Relaxed structures: amorphous Co78Si12B10

A learned potential made each cell by melting and quenching, and DFT then relaxed it at 0 K.

A cell of the glass, with its volume free (10 B, 78 Co and 12 Si atoms), relaxed in r2SCAN:
100
Lattice="10.1426 0 0 0 10.1426 0 0 0 10.1426" pbc="T T T"
Co 2.735 3.334 0.163
Co 6.235 7.344 0.288
Co 3.56 0.891 0.478
B 3.509 9.028 0.472
Si 1.326 1.651 0.565
Co 4.164 5.552 0.599
Co 5.544 9.524 0.565
Co 7.503 0.754 0.66
Co 0.369 5.748 0.836
Co 2.232 7.278 0.757
Co 9.258 2.262 0.933
Co 4.941 3.301 1.126
B 2.219 5.12 1.067
Co 6.455 5.233 1.157
Si 8.785 4.488 1.411
Co 8.418 6.995 1.54
Co 9.265 9.527 1.483
Co 1.657 9.646 1.483
B 7.277 8.819 1.633
Co 4.352 7.649 1.781
Co 7.136 2.867 1.925
Co 5.487 1.282 2.137
Co 1.205 3.696 2.133
B 3.288 4.099 2.129
Co 0.374 7.657 2.324
Co 3.01 1.996 2.502
Co 0.506 1.278 2.612
Co 3.877 9.868 2.633
Co 6.433 7.139 2.744
Co 4.808 5.31 2.923
Co 2.413 5.955 2.941
Co 8.198 0.914 2.992
Si 2.397 8.233 3.155
Co 9.357 3.126 3.274
Co 7.365 4.874 3.339
Co 9.891 5.522 3.256
Co 6.093 9.574 3.412
Co 8.207 8.496 3.53
Co 5.204 3.148 3.675
Si 10.022 9.651 3.791
B 1.469 2.344 3.977
Co 2.866 3.816 4.146
Co 4.472 7.729 4.134
B 0.806 4.02 4.218
Co 2.028 0.19 4.27
Si 7.461 2.742 4.281
B 5.972 6.085 4.41
Si 10.133 7.322 4.58
Co 4.01 1.325 4.68
B 6.499 8.028 4.725
Co 7.942 6.492 4.898
Si 3.839 5.723 5.023
Co 10.048 1.437 5.108
Co 7.685 0.318 5.156
Co 1.446 5.621 5.226
Co 9.218 4.425 5.405
Co 2.399 7.793 5.431
Co 5.981 1.799 5.653
Co 6.649 4.483 5.757
Co 5.321 9.508 5.857
Co 2.174 2.253 6.003
Co 0.455 9.084 6.001
Co 4.381 3.728 6.134
Co 5.67 6.856 6.19
Co 7.837 8.478 6.32
Co 8.18 2.399 6.417
Co 2.763 9.96 6.603
Co 9.705 6.638 6.65
B 0.969 0.73 6.812
Co 0.953 4.65 7.143
Si 3.985 8.051 7.13
Co 9.073 0.363 7.215
Co 4.302 1.614 7.234
Si 7.575 6.295 7.246
Co 3.47 5.777 7.252
Co 0.133 2.499 7.417
Co 6.719 0.445 7.656
Co 6.371 3.069 7.655
Co 8.649 4.332 7.795
Co 1.705 7.451 7.767
Si 2.693 3.524 7.913
Si 9.56 8.438 7.989
Co 6.172 8.302 8.192
Co 2.038 1.391 8.478
Co 5.813 5.879 8.63
Co 4.354 9.898 8.596
Co 8.317 1.93 8.801
Si 0.119 5.967 8.759
Co 4.697 3.95 8.923
B 3.845 2.102 9.13
Co 2.307 5.495 9.219
Co 2.066 9.257 9.185
Co 4.004 7.471 9.317
Co 10.01 0.306 9.469
Co 5.749 1.632 9.547
Co 0.347 3.628 9.526
Co 8.157 6.001 9.605
Co 7.949 8.877 9.653
Co 7.209 3.675 9.799
Co 0.099 7.997 10.088

A cell of the glass, with its volume free (10 B, 78 Co and 12 Si atoms), relaxed in r2SCAN:
100
Lattice="10.1188 0 0 0 10.1188 0 0 0 10.1188" pbc="T T T"
Co 3.407 6.347 0.21
Co 2.895 8.854 0.25
Si 9.927 1.56 0.41
Co 8.067 0.099 0.579
Co 6.045 1.332 0.702
Si 6.242 3.6 0.679
Co 6.08 6.737 0.744
Co 1.429 5.156 0.754
Co 9.257 4.015 0.929
Co 3.414 3.595 1.135
Co 9.449 6.36 1.114
Co 3.839 0.811 1.285
Co 5.515 9.215 1.297
Co 9.839 8.728 1.457
Co 1.492 0.294 1.712
Co 1.092 2.881 1.864
Co 7.578 5.302 1.92
Co 7.542 8.157 1.851
Co 7.734 2.492 1.967
Co 4.896 5.152 1.998
Co 1.695 7.456 2.082
Co 4.205 7.47 2.255
B 3.004 9.206 2.336
Co 9.411 0.814 2.51
Si 7.005 0.371 2.861
Si 2.917 2.007 2.887
Co 2.609 5.401 2.887
Co 5.341 2 2.974
Co 0.25 5.096 2.951
Co 8.934 7.035 3.331
B 8.746 9.098 3.288
Si 9.475 3.091 3.378
Si 6.401 4.106 3.374
Co 6.325 6.6 3.443
Co 4.663 9.788 3.463
Co 0.666 9.114 3.678
Co 4.133 3.826 4.022
Co 0.947 1.437 4.07
Co 2.902 8.124 4.14
Co 1.827 3.598 4.407
Co 4.329 6.042 4.442
Co 0.926 6.84 4.367
B 4.97 8.038 4.363
Co 7.52 2.544 4.502
Co 7.056 8.685 4.457
Co 8.711 0.466 4.687
Co 3.734 1.511 4.914
Co 8.793 4.615 5.062
B 0.587 4.952 5.114
Co 6.125 0.604 5.18
Si 2.168 10.023 5.234
Si 7.792 6.611 5.266
Co 9.408 8.3 5.414
Co 6.141 4.868 5.532
Si 5.56 2.705 5.671
Si 9.719 2.483 5.804
Co 2.397 5.674 5.775
Co 4.179 9.322 5.946
B 3.671 7.31 5.985
Co 5.714 7.3 6.125
Co 1.796 1.926 6.298
B 7.542 3.563 6.264
B 7.931 9.693 6.266
Co 1.837 8.103 6.419
Co 0.112 0.077 6.471
Co 3.563 3.589 6.496
Co 9.997 6.214 6.549
Co 7.832 1.576 6.834
Co 1.14 4.066 7.061
Co 4.499 1.328 7.204
Co 7.634 5.589 7.301
Co 4.366 5.661 7.271
Co 7.915 7.891 7.255
Co 6.156 9.479 7.253
Co 8.949 3.747 7.722
Co 2.422 0.146 7.824
Co 6.248 3.518 7.856
Co 10.11 8.158 7.895
B 2.702 2.339 8.028
Co 3.87 7.985 8.047
Co 0.133 1.663 8.118
Co 1.967 6.269 8.1
Co 8.518 9.985 8.398
Co 6.039 6.893 8.525
B 1.953 8.418 8.529
Si 6.389 1.248 8.564
Co 2.823 4.217 8.927
Co 9.856 5.63 8.89
Co 4.558 10.09 9.23
Co 4.438 2.472 9.363
Co 0.652 3.473 9.422
Si 6.608 8.903 9.446
Co 8.074 2.452 9.478
Co 5.012 4.899 9.459
Co 0.635 9.762 9.542
Co 7.564 5.108 9.567
Co 8.481 7.648 9.611
Co 2.208 1.635 9.869
Co 0.968 7.385 9.971
B 4.701 7.991 9.954

A cell of the glass, with its volume free (10 B, 78 Co and 12 Si atoms), relaxed in r2SCAN:
100
Lattice="10.1294 0 0 0 10.1294 0 0 0 10.1294" pbc="T T T"
B 8.511 5.666 0.036
Co 9.426 1.01 0.085
Si 2.911 2.586 0.153
Co 4.114 0.537 0.274
Co 2.214 7.169 0.278
Co 8.248 8.82 0.273
Co 5.949 8.792 0.504
Co 6.833 4.635 0.668
Co 2.019 4.795 0.69
Co 6.896 0.896 0.876
Co 9.928 7.018 0.916
Co 1.777 0.7 1.16
Si 5.385 6.737 1.208
Co 9.591 4.676 1.418
Co 3.582 8.682 1.541
Si 4.534 4.244 1.556
Co 8.557 2.627 1.731
Co 7.769 6.617 1.812
Si 0.676 2.635 1.869
Co 1.248 8.549 2.029
Co 9.364 10.025 2.061
Co 3.855 2.043 2.193
Si 5.26 0.174 2.301
Co 3.504 6.201 2.3
Co 6.256 2.939 2.427
Co 7.38 8.84 2.569
Co 2.427 3.94 2.708
Co 1.156 6.152 2.659
Si 7.518 1.089 3.077
Co 5.975 5.473 3.081
B 9.236 5.793 3.093
Co 5.183 8.087 3.191
Si 2.925 10.045 3.255
Co 9.656 7.759 3.477
Co 8.155 4.177 3.604
Co 1.751 1.876 3.694
Co 0.655 9.936 3.824
Co 9.524 1.894 3.871
Co 4.416 3.906 3.921
Co 0.447 4.166 3.885
Co 2.494 7.873 3.875
B 5.756 2.08 4.21
Co 7.482 6.899 4.214
B 6.406 3.749 4.415
Co 2.508 5.445 4.507
Co 8.484 9.604 4.535
Co 6.064 10.126 4.453
Co 3.982 1.38 4.559
Si 4.389 6.69 4.744
B 0.993 6.657 4.977
Co 9.302 5.806 5.214
Co 7.538 1.989 5.284
Co 2.571 3.236 5.33
Co 4.102 9.04 5.521
Co 5.941 5.362 5.565
Co 6.242 8.122 5.709
Co 0.486 8.57 5.655
Co 2.111 0.124 5.784
Co 9.809 3.249 5.859
Co 9.968 0.829 5.996
Co 5.176 3.078 6.013
Co 2.532 7.281 6.194
Co 7.717 4.036 6.28
Si 8.482 8.058 6.299
B 3.371 1.7 6.432
Co 5.28 0.822 6.494
Co 1.247 4.886 6.512
Co 7.518 0.099 6.612
Co 3.764 4.945 6.652
Co 7.408 6.243 7.097
Co 0.144 6.817 7.132
Co 1.538 2.287 7.259
Co 4.907 6.896 7.342
B 4.98 9.055 7.395
Co 6.701 2.355 7.771
Co 3.333 0.266 7.938
Co 9.134 2.039 7.879
B 0.179 3.792 7.916
Co 9.54 9.343 7.935
Co 5.811 4.585 8.042
Co 1.806 8.681 7.955
Co 4.137 2.587 8.137
Co 6.843 8.49 8.155
Co 2.53 6.386 8.262
Co 2.415 4.114 8.53
Co 8.376 4.469 8.529
Co 5.574 0.398 8.746
Si 1.096 0.718 8.77
Si 7.766 0.375 8.878
Co 8.784 7.135 8.886
B 0.682 7.348 9.017
Co 0.382 5.362 9.211
Co 4.178 8.245 9.16
Co 6.536 6.518 9.38
Co 0.655 2.895 9.717
Co 4.226 5.466 9.687
Si 7.687 2.721 9.81
B 2.579 9.385 9.875
Co 5.347 2.739 10.12
Co 0.525 9.038 10.077

A cell of the glass, with its volume free (10 B, 78 Co and 12 Si atoms), relaxed in r2SCAN:
100
Lattice="10.1338 0 0 0 10.1338 0 0 0 10.1338" pbc="T T T"
Co 2.958 1.699 0.114
Co 7.285 4.548 0.106
Co 3.184 9.203 0.129
Co 7.191 9.105 0.276
Si 5.18 0.15 0.485
Si 9.016 3.111 0.488
Co 5.245 2.587 0.627
B 9.131 8.949 0.631
Co 10.128 5.187 0.974
Co 8.635 6.974 0.954
Co 1.52 7.302 0.968
Co 1.034 2.975 1.153
Si 6.255 6.576 1.15
Co 9.195 0.803 1.318
Co 3.708 6.505 1.32
Co 3.394 3.904 1.389
Co 1.601 0.535 1.467
Co 7.207 2.837 1.833
B 1.86 5.358 1.813
Co 5.347 8.441 1.971
Co 6.511 0.502 2.223
Co 3.799 0.925 2.193
Co 5.458 4.698 2.25
Co 0.351 8.843 2.325
Si 8.299 4.913 2.369
Co 3.029 8.742 2.441
Co 8.04 8.817 2.527
B 0.546 1.433 2.842
Co 9.325 2.781 3.026
Co 5.159 2.482 3.142
Co 2.288 2.628 3.11
Co 9.731 6.767 3.136
Co 7.03 6.607 3.291
Co 1.992 6.941 3.359
Co 0.734 4.535 3.461
Si 3.112 4.958 3.466
Co 4.641 6.809 3.637
B 6.368 8.526 3.721
Co 1.806 0.094 3.805
Si 7.454 1.766 3.799
Co 9.349 0.226 3.884
Co 4.774 9.864 3.919
Co 6.953 4.069 4.011
Co 3.512 1.64 4.791
B 9.31 3.539 4.82
Co 4.566 3.983 4.844
Co 8.311 7.944 4.76
Co 0.741 2.08 4.912
Co 8.73 5.53 4.932
Co 3.196 8.488 4.887
Co 0.563 8.449 4.973
Co 6.973 9.995 4.971
Co 1.068 5.994 5.237
Co 5.965 2.094 5.533
Co 2.305 3.909 5.604
Co 6.051 5.691 5.61
Co 3.498 6.24 5.622
Co 5.548 8.043 5.581
B 0.175 0.22 5.651
Co 8.625 1.683 5.742
Co 2.228 0.134 6.117
Co 4.87 0.176 6.226
Co 7.627 3.708 6.201
B 1.949 2.15 6.535
B 5.638 3.842 6.499
Co 8.657 9.417 6.522
Co 10.049 4.027 6.612
Si 2 7.69 6.738
Co 9.803 6.876 6.823
Co 7.508 7.168 6.844
Co 3.895 2.366 6.959
B 8.451 5.331 6.956
Co 0.212 1.454 7.293
Si 7.132 1.076 7.382
Co 4.107 4.76 7.402
Si 1.675 5.321 7.514
Co 0.532 9.192 7.547
Si 5.189 6.827 7.62
Co 3.875 8.806 7.637
Co 6.711 5.036 7.917
Co 6.45 9.072 7.92
Co 1.792 3.139 8.238
Co 5.954 2.894 8.27
Co 8.504 2.942 8.313
Co 2.353 0.573 8.375
Co 4.796 0.823 8.551
B 2.106 8.555 8.715
Co 9.18 5.318 8.839
Co 3.147 6.771 8.804
Co 8.831 8.122 8.774
Co 8.815 0.259 8.912
Co 0.703 7.001 9.013
Si 3.812 3.422 9.178
Co 7.067 6.825 9.214
Si 0.531 1.561 9.549
Co 5.081 7.977 9.694
Co 4.988 5.267 9.808
Co 7.098 1.464 9.892
Co 2.019 5.015 9.888
Co 0.694 9.396 9.938
